Relaxed structures from a DFT study of the reaction P-O + HF → P-F + H-O of one molecule with one P-O bond in phosphosilicate glass with one P to eight Si (modelled as Si32P4O74)

They can include metastable forms, forms that only their symmetry keeps from distorting, and reference structures, such as a clean host or a free molecule. Many lattices were held, and may come from another functional. Learned potentials proposed many of the starting structures, and made any amorphous part.

A cell of the film with the gas or its products, at a minimum along the reaction's path (1 F, 1 H, 74 O, 4 P and 32 Si atoms), relaxed in r2SCAN+rVV10:
112
Lattice="12.1253 0.0608 -0.2685 0.059 11.2453 0.1404 -0.2671 0.1407 11.6367" pbc="T T T"
O 10.92 3.269 -0.1
O 2.477 3.933 0.036
Si 10.974 7.183 0.085
O 3.05 10.423 0.153
Si 6.478 8.025 0.331
O 5.052 8.783 0.279
Si 9.114 9.645 0.274
O 7.171 2.008 0.522
O 5.41 0.079 0.681
O 7.64 9.095 0.666
Si 3.571 3.048 0.795
Si 4.414 10.11 0.936
O 0.907 0.178 1.289
F 0.426 5.064 1.336
O 6.346 6.848 1.417
O 2.857 1.881 1.647
O 9.741 10.238 1.627
H 1.083 5.707 1.692
O 11.014 7.182 1.716
O 4.367 4.005 1.825
Si 7.667 2.286 2.048
O 8.556 3.64 2.222
Si 1.604 1.164 2.37
O 4.145 9.858 2.496
O 8.591 1.104 2.618
O 1.734 6.56 2.703
O 0.516 2.216 2.914
O 6.314 2.561 2.938
Si 6.013 6.75 2.994
Si 9.247 10.862 3.036
Si 5.29 3.805 3.126
O 9.531 5.843 3.161
P 10.517 7.031 3.166
O 6.075 5.196 3.387
O 4.593 7.439 3.432
Si 9.279 4.265 3.516
O 2.2 0.356 3.613
O 7.993 10.102 3.691
O 10.735 3.654 3.802
O 7.183 7.541 3.767
O 10.006 8.229 3.795
Si 4.34 9.004 3.849
P 1.165 6.006 3.935
O 1.149 4.471 4.04
O 11.803 6.497 3.964
O 10.53 10.904 4.01
Si 0.145 3.16 4.143
O 4.345 3.564 4.42
Si 7.217 8.981 4.512
O 5.669 9.479 4.652
O 8.37 4.092 4.838
O 3.043 9.304 4.772
Si 2.256 10.7 5.078
O 1.968 6.517 5.173
Si 11.261 10.648 5.421
O 0.735 10.394 5.504
O 0.452 2.463 5.559
Si 4.56 3.905 5.984
O 7.863 8.74 5.958
O 2.981 0.277 6.085
O 10.864 0.745 6.128
O 6.086 4.351 6.241
Si 7.697 4.546 6.244
O 10.773 9.39 6.312
O 3.634 5.194 6.431
O 8.133 6.086 6.476
Si 11.752 2.005 6.587
P 2.204 5.8 6.589
O 4.067 2.63 6.81
O 1.127 4.897 6.956
Si 7.994 7.583 7.069
Si 3.841 1.072 7.18
O 10.77 3.128 7.195
O 5.277 0.386 7.393
O 8.217 3.593 7.446
O 2.392 7.06 7.472
O 6.634 7.59 7.922
Si 10.463 9.087 7.865
O 0.628 1.413 7.99
O 9.268 7.998 7.973
Si 9.546 3.16 8.248
O 7.708 11.18 8.41
O 3.096 1.02 8.618
O 11.731 8.457 8.641
O 10.175 10.476 8.633
Si 6.161 11.197 8.846
O 9.396 1.743 9.011
Si 8.995 0.182 9.127
Si 1.741 1.754 9.094
Si 2.791 7.187 9.07
O 4.349 7.448 9.091
O 1.947 3.342 9.186
Si 5.806 8.097 9.184
O 9.833 4.349 9.327
O 5.704 9.709 9.28
O 2.387 5.821 9.782
O 2.018 8.402 9.773
O 5.929 1.009 9.925
Si 1.612 4.499 10.247
Si 0.487 8.63 10.235
O 0.01 4.796 10.278
O 6.516 7.526 10.52
O 1.311 1.243 10.554
P 10.719 4.526 10.612
O 8.786 10.958 10.799
O 0.349 10.101 10.874
O 10.165 5.914 11.128
O 9.706 8.53 11.323
Si 5.602 1.487 11.432
O 4.367 2.544 11.387
O 0.045 7.573 11.39
Si 1.298 11.17 11.618

A cell of the film with the gas or its products, at a minimum along the reaction's path (1 F, 1 H, 74 O, 4 P and 32 Si atoms), relaxed in r2SCAN+rVV10:
112
Lattice="12.1253 0.0608 -0.2685 0.059 11.2453 0.1404 -0.2671 0.1407 11.6367" pbc="T T T"
O 11.238 3.342 -0.102
Si 10.97 7.247 0.069
Si 9.064 9.615 0.21
O 3.064 10.452 0.184
Si 6.402 7.966 0.289
O 5.008 8.777 0.308
O 7.141 2.072 0.498
O 7.615 8.99 0.572
O 5.444 0.087 0.661
Si 3.493 3.086 0.78
Si 4.435 10.136 0.948
O 0.876 0.106 1.293
O 6.277 6.809 1.402
O 2.69 1.963 1.607
O 9.678 10.185 1.582
O 10.907 7.319 1.687
O 4.305 3.986 1.849
Si 7.653 2.292 2.033
O 8.588 3.607 2.256
F 0.286 5.194 2.281
Si 1.524 1.141 2.36
O 4.204 9.91 2.521
O 8.54 1.063 2.56
O 2.146 6.365 2.628
O 6.302 2.565 2.921
O 0.361 2.073 2.96
Si 5.96 6.73 2.98
Si 9.192 10.825 2.988
Si 5.245 3.772 3.136
O 9.629 5.783 3.142
H 2.947 6.746 3.056
P 10.547 7.027 3.162
O 5.984 5.189 3.403
O 4.525 7.458 3.402
O 2.226 0.374 3.582
Si 9.304 4.235 3.559
P 1.106 5.733 3.603
O 7.927 10.056 3.616
O 11.938 6.606 3.827
O 7.124 7.509 3.759
O 10.724 3.587 3.935
O 9.983 8.154 3.878
Si 4.333 9.043 3.869
O 10.451 10.859 3.989
O 1.214 4.269 4.134
Si 0.124 3.038 4.212
O 4.34 3.489 4.442
Si 7.206 8.949 4.5
O 5.657 9.434 4.705
O 8.339 4.105 4.85
O 3.011 9.322 4.75
O 1.97 6.342 4.944
Si 2.216 10.722 5.053
O 0.683 10.423 5.429
Si 11.21 10.628 5.392
O 0.463 2.329 5.616
O 7.902 8.737 5.921
Si 4.529 3.883 6.002
O 2.925 0.277 6.082
O 10.785 0.711 6.115
O 6.065 4.321 6.266
Si 7.673 4.546 6.265
O 10.78 9.374 6.312
O 3.589 5.161 6.401
P 2.124 5.77 6.396
O 8.093 6.092 6.47
Si 11.706 1.929 6.624
O 4.056 2.606 6.843
O 1.066 4.889 6.871
Si 8 7.593 7.05
Si 3.787 1.053 7.192
O 10.761 3.099 7.204
O 2.296 7.069 7.269
O 5.202 0.322 7.41
O 8.233 3.643 7.493
O 6.652 7.658 7.905
Si 10.447 9.089 7.863
O 9.267 7.985 7.963
O 0.524 1.313 8.067
Si 9.562 3.175 8.279
O 7.673 11.268 8.373
O 3.027 1 8.621
O 10.125 10.479 8.619
O 11.691 8.449 8.656
Si 2.76 7.19 8.845
O 4.288 7.603 8.813
Si 6.138 11.226 8.854
O 9.392 1.761 9.047
Si 8.959 0.204 9.11
Si 1.673 1.727 9.112
O 1.854 3.318 9.147
Si 5.755 8.13 9.127
O 9.914 4.341 9.373
O 5.771 9.734 9.36
O 2.527 5.782 9.573
O 1.989 8.328 9.678
O 5.885 1.069 9.904
Si 1.667 4.558 10.143
O 0.09 4.999 10.224
Si 0.499 8.616 10.208
O 6.314 7.428 10.477
O 1.308 1.265 10.605
P 10.859 4.589 10.6
O 0.405 10.105 10.811
O 8.707 10.96 10.77
O 10.242 5.92 11.183
O 9.701 8.554 11.211
Si 5.574 1.526 11.421
O 4.302 2.539 11.41
O 0.062 7.619 11.422
O 2.219 4.179 11.608
Si 1.303 11.164 11.622

A cell of the film after the reaction (1 F, 1 H, 74 O, 4 P and 32 Si atoms), relaxed in r2SCAN+rVV10:
112
Lattice="12.1253 0.0608 -0.2685 0.059 11.2453 0.1404 -0.2671 0.1407 11.6367" pbc="T T T"
O 11.025 3.613 0.005
Si 10.833 7.425 -0.039
O 2.283 3.787 0.159
Si 8.994 9.812 0.19
Si 6.476 7.992 0.347
O 5.016 8.692 0.318
O 7.047 1.939 0.547
O 7.558 9.174 0.554
Si 3.439 2.959 0.903
Si 4.335 10.036 0.896
O 5.405 11.245 0.939
O 0.953 0.031 1.114
O 6.523 6.894 1.507
F 0.638 5.633 1.592
O 10.708 7.356 1.578
O 9.634 10.312 1.58
O 2.744 1.804 1.776
O 4.217 3.971 1.889
Si 7.521 2.247 2.075
O 8.418 3.597 2.174
Si 1.476 0.968 2.325
O 3.851 9.806 2.407
O 8.439 1.077 2.691
O 0.229 1.867 2.811
O 6.181 2.549 2.967
O 9.421 5.812 3.007
Si 6.033 6.752 3.033
Si 9.188 10.864 3.038
P 0.991 5.66 3.102
P 10.442 6.973 3.051
Si 5.18 3.817 3.171
O 2.17 6.481 3.304
O 4.615 7.497 3.295
Si 9.198 4.24 3.422
O 6.016 5.185 3.357
O 1.073 4.177 3.45
O 11.806 6.267 3.488
O 2.018 0.196 3.607
O 10.651 3.599 3.635
O 8.044 9.988 3.734
Si 4.25 9.014 3.76
Si 0.023 2.993 3.929
O 7.128 7.495 3.948
O 10.108 8.076 3.923
O 10.509 10.908 3.963
O 4.278 3.634 4.498
O 5.599 9.589 4.465
H 3.016 6.548 4.595
Si 7.115 8.996 4.559
O 8.378 4.084 4.799
O 3.007 9.241 4.779
Si 2.164 10.595 5.101
O 0.414 2.485 5.405
Si 11.192 10.648 5.404
O 3.45 6.481 5.502
O 0.656 10.273 5.573
O 1.303 5.152 5.968
O 2.881 0.228 6.079
O 10.872 0.783 6.084
Si 4.697 3.693 6.06
O 7.584 8.816 6.086
O 6.141 4.39 6.213
Si 7.74 4.603 6.196
O 8.181 6.152 6.339
O 10.552 9.466 6.289
Si 11.756 2.067 6.475
P 2.576 5.647 6.479
O 4.699 2.176 6.571
O 3.59 4.519 6.948
Si 3.889 0.902 7.134
O 10.792 3.219 7.066
Si 7.902 7.566 7.063
O 8.286 3.738 7.455
O 2.377 6.56 7.724
O 5.059 11.083 7.738
Si 10.305 9.15 7.846
O 0.641 1.564 7.909
O 6.61 7.306 7.987
O 9.143 8.036 7.98
O 7.52 0.278 8.248
Si 9.635 3.268 8.192
O 3.127 1.368 8.477
O 11.604 8.515 8.562
O 9.989 10.53 8.617
Si 6.128 11.078 8.936
O 9.482 1.858 8.964
Si 1.739 1.962 9.009
Si 8.905 0.353 9.086
O 4.326 7.637 9.098
O 1.794 3.566 9.181
Si 2.843 7.084 9.182
Si 5.882 7.961 9.245
O 10.028 4.421 9.279
O 6.181 9.542 9.421
O 1.916 8.294 9.666
O 5.707 0.863 9.998
Si 0.43 8.7 10.098
O 2.649 5.849 10.198
Si 1.645 4.609 10.399
O 0.095 5.139 10.39
O 1.4 1.355 10.466
O 0.416 10.243 10.549
P 10.783 4.766 10.598
O 6.45 7.314 10.614
O 8.659 11.179 10.772
O 10.108 6.137 10.976
O 9.6 8.761 11.136
O -0.06 7.829 11.387
Si 1.368 11.206 11.414
Si 5.466 1.398 11.5
O 4.229 2.456 11.486
O 2.842 10.558 11.561

A cell of the film after the reaction (1 F, 1 H, 74 O, 4 P and 32 Si atoms), relaxed in r2SCAN+rVV10:
112
Lattice="12.0731 -0.0934 -0.0073 -0.094 11.4388 0.0469 -0.0072 0.0464 11.8446" pbc="T T T"
O 2.999 1.01 0.079
O 0.347 0.658 0.201
Si 4.012 5.97 0.228
O 5.524 1.632 0.311
O 1.343 3.055 0.411
O 9.902 11.035 0.449
Si 7.09 1.368 0.476
O 7.513 4.845 0.519
Si 8.548 10.172 0.486
Si 1.387 4.63 0.624
O 7.288 11.193 0.577
Si 1.609 1.484 0.706
O 4.076 9.895 0.721
P 6.885 6.116 0.843
O 9.905 2.751 0.858
O 2.892 5.09 0.997
O 5.351 6.052 1.173
F 10.555 6.384 1.172
O 7.55 2.11 1.847
O 0.276 4.952 1.814
O 8.588 9.228 1.804
O 7.526 6.81 2.109
O 6.034 8.877 2.139
Si 9.044 2.595 2.232
P 11.677 6.201 2.224
Si 4.649 9.672 2.195
O 1.682 1.171 2.278
O 0.508 7.437 2.282
Si 7.478 8.379 2.61
O 4.894 11.094 2.96
O 9.16 3.966 3.094
H 1.858 6.562 3.113
O 3.614 8.782 3.075
O 9.592 1.438 3.204
O 11.633 -0.063 3.527
Si 1.132 0.369 3.543
O 10.886 5.901 3.522
O 2.208 5.934 3.779
O 1.747 10.4 3.831
Si 10.28 0.436 4.239
Si 10.116 4.62 4.212
O 7.717 8.555 4.201
Si 2.849 9.388 4.38
Si 5.087 11.199 4.572
O 1.509 1.389 4.734
O 9.216 10.649 4.654
O 11.248 3.595 4.77
O 4.826 1.3 4.965
O 6.591 10.824 4.987
Si 2.68 6.627 5.138
O 2.194 8.19 5.231
Si 7.903 9.877 5.16
O 3.976 10.215 5.238
O 4.312 6.689 5.256
O 9.258 5.124 5.491
O 10.645 1.192 5.631
Si 11.203 2.635 6.097
O 5.101 3.412 6.201
Si 1.681 1.515 6.305
P 4.684 1.921 6.396
O 2.116 5.793 6.423
Si 5.131 6.857 6.635
O 3.157 2.053 6.669
O 6.237 5.69 6.723
O 8.059 9.513 6.741
O 0.569 2.55 6.827
O 5.879 8.257 6.762
O 7.631 3.527 6.911
Si 9.011 4.37 6.919
O 1.419 11.434 6.955
O 10.215 3.321 7.166
Si 6.182 4.155 7.196
O 5.428 1.235 7.445
Si 6.897 9.008 7.766
Si 2.7 5.887 7.932
O 4.072 6.758 7.866
O 8.943 5.404 8.147
O 3.443 10.615 8.075
P 1.961 11.013 8.363
O 6.085 10.21 8.465
O 3.099 4.446 8.55
O 5.715 4.077 8.736
O 1.213 9.671 8.673
O 1.666 6.614 8.912
O 7.435 8.037 8.95
O 11.28 5.628 9.236
Si 4.673 10.489 9.169
O 1.885 0.613 9.334
Si 4.33 4.162 9.577
Si 9.717 5.412 9.569
Si 0.451 6.443 9.944
O 4.821 0.302 10.1
O 4.251 9.192 10.064
Si 0.602 9.431 10.201
O 4.016 2.8 10.321
O 9.568 4.005 10.33
O 11.467 10.389 10.342
O 9.172 6.695 10.392
Si 8.016 7.816 10.443
O 0.012 7.943 10.354
O 10.483 1.501 10.473
O 4.425 5.364 10.66
O 8.469 9.254 11.021
Si 4.314 1.439 11.108
O 7.963 2.023 11.092
Si 9.474 2.616 11.127
Si 11.115 0.202 11.222
O 0.905 5.537 11.198
O 1.857 9.558 11.218
Si 3.38 9.038 11.416
O 6.901 7.246 11.525
O 3.396 7.486 11.847

A cell of the film after the reaction (1 F, 1 H, 74 O, 4 P and 32 Si atoms), relaxed in r2SCAN+rVV10:
112
Lattice="12.1253 0.0608 -0.2685 0.059 11.2453 0.1404 -0.2671 0.1407 11.6367" pbc="T T T"
Si 5.715 1.248 -0.04
O 10.877 3.415 -0.021
Si 10.842 7.312 0.131
O 3.028 10.434 0.112
O 2.301 3.833 0.219
O 4.991 8.738 0.34
Si 9.015 9.707 0.274
Si 6.424 7.983 0.442
O 7.036 1.928 0.629
O 7.565 9.099 0.673
Si 3.433 2.98 0.963
Si 4.302 10.033 1.009
O 5.355 11.258 1.057
O 0.892 0.069 1.316
O 0.154 5.467 1.5
O 6.331 6.889 1.603
O 10.557 7.489 1.73
O 9.641 10.26 1.651
O 2.718 1.849 1.85
O 4.248 3.959 1.956
Si 7.543 2.223 2.148
O 8.44 3.571 2.263
Si 1.5 1.007 2.485
O 3.884 9.696 2.521
O 8.452 1.043 2.747
P 0.748 5.624 2.822
O 2.043 6.445 2.814
O 6.203 2.514 3.05
O 0.298 1.889 3.085
O 9.449 5.787 3.1
Si 9.19 10.826 3.095
Si 5.195 3.77 3.241
Si 5.968 6.714 3.156
P 10.415 7.001 3.192
Si 9.21 4.228 3.513
O 6.006 5.146 3.473
O 1.044 4.31 3.61
O 11.845 6.412 3.557
O 4.539 7.393 3.569
O 2.156 0.211 3.704
H 2.413 6.511 3.748
O 10.651 3.584 3.791
O 8.036 9.969 3.803
Si 4.253 8.969 3.912
O 7.113 7.465 3.996
O 10.511 10.868 4.018
Si 0.061 3.093 4.108
O 10.014 8.023 4.138
O 4.282 3.558 4.564
Si 7.137 8.956 4.631
O 5.616 9.548 4.568
O 8.355 4.071 4.872
O 3.025 9.244 4.935
Si 2.195 10.619 5.206
O 2.296 6.324 5.276
Si 11.209 10.685 5.456
O 0.469 2.718 5.634
O 0.67 10.317 5.61
O 10.906 0.871 6.051
Si 4.655 3.748 6.121
O 2.862 0.254 6.211
O 7.602 8.763 6.157
O 6.123 4.368 6.281
Si 7.73 4.565 6.278
F 4.386 7.092 6.401
O 10.598 9.529 6.389
O 8.18 6.105 6.467
P 3.088 6.241 6.487
Si 11.755 2.117 6.6
O 4.427 2.355 6.849
O 3.629 4.832 6.84
O 10.774 3.223 7.238
Si 7.931 7.541 7.162
Si 3.815 0.934 7.309
O 8.232 3.642 7.509
O 2.356 6.777 7.726
O 5.099 11.202 7.785
Si 10.34 9.167 7.933
O 0.594 1.512 8.032
O 9.191 8.036 8.037
O 6.649 7.305 8.11
O 7.531 0.23 8.349
Si 9.566 3.244 8.316
O 3.04 1.191 8.7
O 11.64 8.541 8.657
O 10.017 10.544 8.705
Si 6.122 11.083 9.02
O 9.44 1.838 9.098
Si 8.903 0.317 9.204
Si 1.67 1.886 9.168
O 4.313 7.569 9.199
O 1.792 3.494 9.27
Si 2.788 7.152 9.282
Si 5.867 7.944 9.34
O 9.861 4.451 9.365
O 6.092 9.538 9.472
O 1.913 8.371 9.819
O 5.705 0.842 10.102
O 2.487 5.849 10.153
Si 0.392 8.696 10.254
O -0.018 4.998 10.423
Si 1.554 4.573 10.454
O 1.28 1.34 10.633
P 10.671 4.676 10.694
O 6.421 7.307 10.715
O 0.327 10.214 10.78
O 8.645 11.085 10.864
O 10.04 6.048 11.142
O 9.624 8.667 11.217
O -0.076 7.738 11.475
O 4.213 2.45 11.553
Si 1.278 11.205 11.611

A cell of the film after the reaction (1 F, 1 H, 74 O, 4 P and 32 Si atoms), relaxed in r2SCAN+rVV10:
112
Lattice="11.4814 -0.0971 -0.2241 -0.0976 11.6864 0.1578 -0.2229 0.1594 11.5289" pbc="T T T"
Si 5.236 1.078 -0.084
O 10.433 3.511 -0.118
O 9.088 8.374 0.032
O 7.82 3.543 0.28
Si 11.292 2.249 0.368
Si 3.572 8.18 0.368
O 10.272 0.98 0.527
Si 9.197 4.373 0.479
O 8.405 10.887 0.916
O 2.176 0.169 0.995
O 1.706 4.788 1.22
P 5.95 7.107 1.176
O 6.591 8.415 1.217
O 3.13 9.448 1.22
O 4.388 7.144 1.357
O 0.427 8.431 1.377
O 5.573 1.241 1.495
O 10.671 10.539 1.732
P 9.556 11.619 1.696
O 9.452 4.7 2.023
O 0.469 2.695 2.056
Si 2.666 10.693 2.109
P 1.551 3.822 2.292
O 6.485 6.199 2.316
O 2.83 2.963 2.617
Si 0.119 9.461 2.568
O 9.248 0.504 2.812
Si 5.237 0.556 2.918
O 5.253 4.03 2.887
O 3.905 11.218 2.962
O 1.481 10.174 3.084
Si 6.214 5.152 3.534
O 10.859 8.61 3.525
Si 4.109 3.148 3.614
Si 9.2 4.891 3.599
O 1.111 4.45 3.659
O 6.409 11.454 3.676
O 4.741 1.711 3.953
O 7.655 4.581 3.961
O 9.516 6.417 4.018
O 10.179 3.875 4.382
F 4.604 9.077 4.545
Si 10.57 7.474 4.621
O 5.464 5.771 4.841
O 0.696 2.197 4.935
Si 0.271 3.759 4.88
O 3.609 3.95 4.919
O 8.112 9.872 5.111
Si 7.069 11.108 5.092
O 2.976 6.585 5.184
O 0.406 6.776 5.314
Si 4.03 5.404 5.534
O 7.67 0.746 5.683
O 10.247 0.897 5.931
O 9.996 8.223 5.922
O 1.641 8.863 5.929
P 4.613 9.643 5.984
O 3.446 10.669 6.037
Si 1.771 7.251 6.05
O 5.856 10.524 6.056
Si 0.354 1.248 6.213
O 1.029 11.535 6.186
O 0.646 4.391 6.32
Si 8.65 8.976 6.363
Si 8.848 1.348 6.596
Si 1.946 10.287 6.608
O 8.677 2.944 6.751
O 7.598 7.825 6.827
O 4.499 8.566 6.971
O 4 5.175 7.136
O 0.739 2.12 7.558
O 1.977 6.788 7.604
O 8.983 9.936 7.6
O 8.383 5.388 7.658
Si 0.577 3.734 7.815
Si 8.971 3.92 8.017
O 8.864 0.732 8.103
Si 7.727 6.813 8.087
O 1.889 10.088 8.203
O 10.595 3.95 8.256
Si 2.891 5.597 8.269
H 4.639 9.686 8.287
O 11.124 11.203 8.512
O 1.834 4.389 8.62
Si 9.518 11.037 8.64
O 6.276 6.634 8.772
O 4.833 10.496 8.812
O 8.733 7.517 9.141
O 8.16 3.327 9.295
Si 1.011 10.74 9.393
O 3.808 6.005 9.558
O 1.991 0.237 9.866
O 5.793 4.325 9.921
Si 5.397 5.883 9.894
O 9.242 10.644 10.157
Si 5.211 10.132 10.324
Si 6.949 3.295 10.373
O 6.798 9.872 10.441
O 10.95 7.238 10.509
O 0.651 9.679 10.54
O 6.203 1.873 10.553
Si 9.34 7.303 10.615
O 4.348 8.805 10.722
O 3.553 1.911 11.136
O 0.811 2.189 11.115
Si 2.097 1.189 11.156
O 8.81 5.896 11.174
Si 8.201 9.969 11.194
O 2.047 7.607 11.305
O 4.801 11.347 11.305
O 5.866 6.45 11.371
Si 0.589 8.293 11.368

A cell of the film with the gas or its products, at a minimum along the reaction's path (1 F, 1 H, 74 O, 4 P and 32 Si atoms), relaxed in r2SCAN+rVV10:
112
Lattice="12.0731 -0.0934 -0.0073 -0.094 11.4388 0.0469 -0.0072 0.0464 11.8446" pbc="T T T"
O 0.394 0.663 0.174
O 3.044 1.028 0.173
O 5.585 1.72 0.223
Si 4.061 5.932 0.176
Si 7.151 1.45 0.422
O 1.344 3.098 0.361
O 7.552 4.875 0.448
Si 8.557 10.209 0.404
O 9.935 11.037 0.387
O 7.33 11.271 0.504
Si 1.617 1.535 0.705
O 4.065 9.847 0.715
O 10.01 2.715 0.847
Si 1.441 4.635 0.789
P 6.925 6.162 0.802
O 2.998 5.035 0.986
O 5.408 6.044 1.122
O 8.559 9.259 1.724
O 7.627 2.183 1.8
O 7.596 6.795 2.062
O 6.02 8.783 2.086
Si 9.139 2.606 2.221
O 0.674 4.815 2.229
Si 4.633 9.574 2.177
O 1.585 1.321 2.296
O 0.688 7.38 2.417
Si 7.495 8.377 2.547
O 4.891 10.991 2.937
O 9.345 3.997 3.041
P 0.517 6.111 3.105
O 3.604 8.675 3.062
O 9.603 1.439 3.227
Si 1.113 0.399 3.508
O 1.81 10.451 3.615
O 11.533 11.339 3.586
O 11.176 5.824 3.754
O 7.713 8.527 4.136
Si 10.266 0.394 4.244
Si 10.257 4.561 4.249
O 1.568 5.844 4.256
Si 2.774 9.369 4.279
Si 5.035 11.1 4.549
O 9.167 10.622 4.614
O 1.501 1.335 4.76
O 11.292 3.449 4.83
O 4.73 1.196 4.896
O 6.537 10.751 4.988
Si 7.869 9.829 5.123
O 1.952 8.302 5.169
O 3.906 10.124 5.198
Si 2.302 6.74 5.402
O 3.934 6.654 5.4
O 9.303 5.028 5.471
O 10.621 1.076 5.675
O 5.184 3.297 6.02
Si 11.184 2.509 6.162
Si 1.697 1.459 6.327
P 4.682 1.853 6.315
O 3.165 2.066 6.648
O 6.041 5.665 6.626
Si 4.942 6.837 6.673
O 8.007 9.407 6.685
O 1.759 6.16 6.815
O 5.756 8.213 6.754
O 0.548 2.426 6.899
Si 9.055 4.357 6.936
O 1.48 11.361 6.943
O 7.614 3.638 7.004
Si 6.098 4.134 7.108
O 10.167 3.206 7.192
O 5.419 1.14 7.35
Si 6.843 8.939 7.722
O 4.012 6.76 8
O 9.197 5.47 8.076
O 3.475 10.527 8.078
Si 2.577 6.034 8.213
P 1.996 10.936 8.357
O 5.422 3.932 8.537
O 6.105 10.174 8.453
O 2.868 4.504 8.651
O 1.223 9.604 8.668
O 7.423 7.978 8.895
Si 4.703 10.458 9.177
O 1.931 0.542 9.325
O 11.417 5.681 9.347
O 1.803 6.752 9.413
Si 4.183 4.11 9.534
Si 9.821 5.461 9.564
F 7.332 4.976 9.878
O 4.813 0.278 10.11
O 4.311 9.154 10.072
Si 0.437 6.527 10.247
Si 0.605 9.446 10.211
O 3.898 2.75 10.294
O 11.511 10.453 10.269
O 10.546 1.526 10.428
O 9.738 4.063 10.367
O 9.274 6.774 10.366
Si 8.057 7.828 10.374
O 11.984 7.936 10.508
O 4.46 5.292 10.623
H 7.401 4.798 10.853
O 8.447 9.298 10.934
Si 4.314 1.435 11.108
O 8.041 2.128 11.06
Si 9.581 2.654 11.108
Si 11.16 0.227 11.184
O 1.892 9.544 11.188
Si 3.398 8.994 11.394
O 6.96 7.273 11.497
O 0.732 5.656 11.568
O 3.436 7.442 11.823

A cell of the film after the reaction (1 F, 1 H, 74 O, 4 P and 32 Si atoms), relaxed in r2SCAN+rVV10:
112
Lattice="12.0731 -0.0934 -0.0073 -0.094 11.4388 0.0469 -0.0072 0.0464 11.8446" pbc="T T T"
O 0.394 0.538 0.079
O 3.002 1.159 0.114
Si 4.007 5.882 0.136
O 5.575 1.699 0.259
O 1.063 3.018 0.297
O 9.895 11.072 0.331
Si 7.144 1.406 0.394
Si 8.546 10.203 0.362
O 7.285 11.22 0.427
Si 1.527 1.506 0.641
Si 1.247 4.573 0.619
O 2.807 4.894 0.567
O 9.99 2.771 0.745
F 9.493 6.157 0.744
O 7.469 4.717 0.824
O 3.938 9.826 0.767
P 7.948 6.092 0.872
H 5.74 5.146 1.319
O 5.1 5.882 1.312
O 8.558 9.282 1.7
O 7.674 2.081 1.778
O 6.028 8.765 1.977
Si 9.171 2.598 2.142
O 0.675 4.831 2.138
O 1.504 1.262 2.23
O 7.745 6.828 2.223
Si 4.637 9.542 2.176
O 0.736 7.396 2.324
Si 7.483 8.421 2.545
O 4.923 10.961 2.943
O 9.377 3.986 2.974
P 0.55 6.128 3.009
O 9.728 1.444 3.116
O 3.678 8.641 3.132
Si 1.092 0.325 3.455
O 1.826 10.397 3.539
O 11.525 11.218 3.582
O 11.204 5.853 3.661
O 7.615 8.633 4.137
Si 10.271 0.38 4.181
Si 10.302 4.582 4.155
O 1.59 5.855 4.171
Si 2.787 9.362 4.284
O 9.103 10.683 4.589
Si 5.007 11.15 4.553
O 1.484 1.266 4.708
O 11.328 3.474 4.759
O 4.723 1.262 4.886
Si 7.816 9.905 5.147
O 6.495 10.84 5.063
O 1.965 8.289 5.173
O 3.858 10.199 5.207
Si 2.325 6.716 5.346
O 3.958 6.655 5.34
O 9.347 5.072 5.37
O 10.626 1.091 5.595
Si 11.187 2.522 6.075
O 5.025 3.373 6.105
Si 1.653 1.407 6.277
P 4.629 1.881 6.325
O 3.108 1.998 6.642
O 6.043 5.699 6.596
Si 4.948 6.878 6.617
O 7.572 3.586 6.69
O 5.769 8.249 6.699
O 7.985 9.467 6.71
O 0.53 2.413 6.837
Si 9.005 4.317 6.765
O 1.812 6.079 6.75
O 1.421 11.324 6.923
Si 6.117 4.159 7.049
O 10.141 3.211 7.085
O 5.407 1.201 7.352
Si 6.805 8.97 7.724
O 3.999 6.869 7.937
O 8.987 5.355 7.987
Si 2.659 5.973 8.138
O 3.44 10.555 8.083
P 1.948 10.924 8.34
O 3.169 4.479 8.486
O 6.041 10.176 8.472
O 5.763 4.04 8.615
O 1.213 9.569 8.635
O 7.336 7.985 8.916
O 11.405 5.561 9.082
Si 4.643 10.459 9.209
O 1.84 0.521 9.309
Si 9.819 5.401 9.365
O 1.813 6.515 9.383
Si 4.412 4.172 9.506
O 9.355 6.793 10.049
O 4.772 0.288 10.126
Si 0.364 6.408 10.079
O 4.229 9.171 10.11
Si 0.545 9.379 10.148
O 4.064 2.809 10.238
O 9.587 4.066 10.245
O 11.425 10.369 10.211
Si 8.15 7.821 10.304
O 11.948 7.834 10.291
O 10.539 1.528 10.366
O 4.598 5.382 10.566
O 8.499 9.285 10.886
O 8.014 2.079 11.012
Si 9.537 2.649 11.022
Si 11.13 0.194 11.1
Si 4.322 1.485 11.099
O 1.786 9.461 11.184
O 0.419 5.564 11.45
Si 3.311 8.961 11.427
O 7.385 7.072 11.587
O 3.386 7.409 11.825
